Relaxed crystal structures

Sc3NbP2 (Pmc21), relaxed in r2SCAN:
{"group": "Pmc2_1", "cell": {"a": 3.763, "b": 8.209, "c": 6.926}, "sites": [["Sc", "2a", 0, 0.9089, 0.039], ["Nb", "2a", 0, 0.3045, 0.1405], ["P", "2a", 0, 0.6091, 0.253], ["Sc", "2b", 0.5, 0.5803, 0.9562], ["Sc", "2b", 0.5, 0.1889, 0.8717], ["P", "2b", 0.5, 0.8806, 0.7538]]}

ScVP (Pnma), relaxed in r2SCAN:
{"group": "Pnma", "cell": {"a": 6.616, "b": 3.512, "c": 7.844}, "sites": [["Sc", "4c", 0.0443, 0.25, 0.1647], ["V", "4c", 0.1233, 0.25, 0.5525], ["P", "4c", 0.2594, 0.25, 0.8607]]}
